Relaxed crystal structures

Sc2Cr3Ge4 (Pnma), relaxed in r2SCAN:
{"group": "Pnma", "cell": {"a": 6.637, "b": 12.894, "c": 6.927}, "sites": [["Cr", "4c", 0.1602, 0.25, 0.0072], ["Sc", "8d", 0.0052, 0.0928, 0.6752], ["Cr", "8d", 0.1692, 0.6229, 0.8443], ["Ge", "4c", 0.027, 0.25, 0.3744], ["Ge", "4c", 0.3027, 0.25, 0.6451], ["Ge", "8d", 0.1759, 0.0441, 0.045]]}

Sc2Cr3Ge4 (Pnma), relaxed in PBEsol:
{"group": "Pnma", "cell": {"a": 6.481, "b": 12.311, "c": 6.596}, "sites": [["Cr", "4c", 0.1661, 0.25, 0.0052], ["Sc", "8d", 0.013, 0.0913, 0.6699], ["Cr", "8d", 0.1702, 0.6264, 0.8485], ["Ge", "4c", 0.0274, 0.25, 0.3645], ["Ge", "4c", 0.3126, 0.25, 0.6484], ["Ge", "8d", 0.1723, 0.0483, 0.0489]]}

Sc2ZrFe3Ge3 (Pnma), relaxed in r2SCAN:
{"group": "Pnma", "cell": {"a": 6.733, "b": 11.145, "c": 7.828}, "sites": [["Zr", "4c", 0.0413, 0.25, 0.6756], ["Sc", "8d", 0.0426, 0.583, 0.6755], ["Fe", "4c", 0.1192, 0.25, 0.0519], ["Fe", "8d", 0.1223, 0.5859, 0.053], ["Ge", "4c", 0.7518, 0.25, 0.1336], ["Ge", "8d", 0.7542, 0.5824, 0.1308]]}

Lu2V3Ge4 (Pnma), relaxed in r2SCAN:
{"group": "Pnma", "cell": {"a": 6.749, "b": 13.007, "c": 6.941}, "sites": [["V", "4c", 0.1664, 0.25, 0.0124], ["Lu", "8d", 0.0062, 0.0949, 0.674], ["V", "8d", 0.1598, 0.6261, 0.8321], ["Ge", "4c", 0.0378, 0.25, 0.372], ["Ge", "4c", 0.3102, 0.25, 0.6341], ["Ge", "8d", 0.1737, 0.0437, 0.0438]]}

Ti2Cr3Ge4 (Pnma), relaxed in r2SCAN:
{"group": "Pnma", "cell": {"a": 6.437, "b": 12.658, "c": 6.681}, "sites": [["Cr", "4c", 0.155, 0.25, 0.0166], ["Ti", "8d", 0.0076, 0.0884, 0.682], ["Cr", "8d", 0.1636, 0.6262, 0.8479], ["Ge", "4c", 0.0277, 0.25, 0.3926], ["Ge", "4c", 0.3047, 0.25, 0.6653], ["Ge", "8d", 0.1867, 0.0409, 0.0445]]}

Co5NiGe3 (Pnma), relaxed in r2SCAN:
{"group": "Pnma", "cell": {"a": 5.001, "b": 11.477, "c": 7.161}, "sites": [["Co", "4c", 0.0338, 0.25, 0.7217], ["Co", "8d", 0.0397, 0.5845, 0.7228], ["Ni", "4c", 0.1771, 0.25, 0.0627], ["Co", "8d", 0.1734, 0.5829, 0.0613], ["Ge", "4c", 0.7056, 0.25, 0.1035], ["Ge", "8d", 0.7034, 0.5822, 0.1077]]}

Co2Ni4Ge3 (Pnma), relaxed in r2SCAN:
{"group": "Pnma", "cell": {"a": 5.025, "b": 11.55, "c": 7.177}, "sites": [["Ni", "4c", 0.0283, 0.25, 0.7142], ["Co", "8d", 0.0362, 0.583, 0.7228], ["Ni", "4c", 0.1793, 0.25, 0.0608], ["Ni", "8d", 0.187, 0.5849, 0.0657], ["Ge", "4c", 0.71, 0.25, 0.1097], ["Ge", "8d", 0.7133, 0.5826, 0.1053]]}

Sc2ZrFe3Ge3 (Pnma), relaxed in PBEsol:
{"group": "Pnma", "cell": {"a": 6.487, "b": 12.331, "c": 6.74}, "sites": [["Zr", "4c", -0.0173, 0.25, 0.6975], ["Sc", "8d", -0.0145, 0.5839, 0.6963], ["Fe", "4c", 0.1592, 0.25, 0.053], ["Fe", "8d", 0.1528, 0.5854, 0.0604], ["Ge", "4c", 0.7926, 0.25, 0.1112], ["Ge", "8d", 0.791, 0.5803, 0.1079]]}

TiFeGe (Pnma), relaxed in r2SCAN:
{"group": "Pnma", "cell": {"a": 6.408, "b": 3.538, "c": 7.564}, "sites": [["Ti", "4c", 0.048, 0.25, 0.6758], ["Fe", "4c", 0.1266, 0.25, 0.058], ["Ge", "4c", 0.7452, 0.25, 0.1332]]}

Ti2VFe3Ge3 (Pnma), relaxed in r2SCAN:
{"group": "Pnma", "cell": {"a": 6.369, "b": 10.498, "c": 7.529}, "sites": [["V", "4c", 0.0416, 0.25, 0.6685], ["Ti", "8d", 0.0466, 0.5839, 0.6686], ["Fe", "4c", 0.131, 0.25, 0.064], ["Fe", "8d", 0.1279, 0.5788, 0.0573], ["Ge", "4c", 0.7496, 0.25, 0.1271], ["Ge", "8d", 0.7489, 0.5873, 0.1389]]}

FeNi5Ge3 (Pnma), relaxed in r2SCAN:
{"group": "Pnma", "cell": {"a": 5.046, "b": 11.443, "c": 7.3}, "sites": [["Ni", "4c", 0.0409, 0.25, 0.7201], ["Ni", "8d", 0.0458, 0.5816, 0.7114], ["Fe", "4c", 0.1686, 0.25, 0.0748], ["Ni", "8d", 0.1741, 0.5812, 0.0608], ["Ge", "4c", 0.6908, 0.25, 0.0944], ["Ge", "8d", 0.7092, 0.5836, 0.1143]]}

Sc3Fe2CoGe3 (Pnma), relaxed in r2SCAN:
{"group": "Pnma", "cell": {"a": 6.678, "b": 11.275, "c": 7.716}, "sites": [["Sc", "4c", 0.0437, 0.25, 0.6764], ["Sc", "8d", 0.0409, 0.5837, 0.6767], ["Co", "4c", 0.1196, 0.25, 0.0514], ["Fe", "8d", 0.122, 0.584, 0.0505], ["Ge", "4c", 0.7537, 0.25, 0.133], ["Ge", "8d", 0.7532, 0.584, 0.1304]]}

Sc2VCr2Ge4 (Pnma), relaxed in r2SCAN:
{"group": "Pnma", "cell": {"a": 6.69, "b": 12.809, "c": 6.871}, "sites": [["V", "4c", 0.1649, 0.25, 0.0056], ["Sc", "8d", 0.0054, 0.0943, 0.6755], ["Cr", "8d", 0.162, 0.6252, 0.8421], ["Ge", "4c", 0.0342, 0.25, 0.3751], ["Ge", "4c", 0.3049, 0.25, 0.6427], ["Ge", "8d", 0.1771, 0.0431, 0.0457]]}
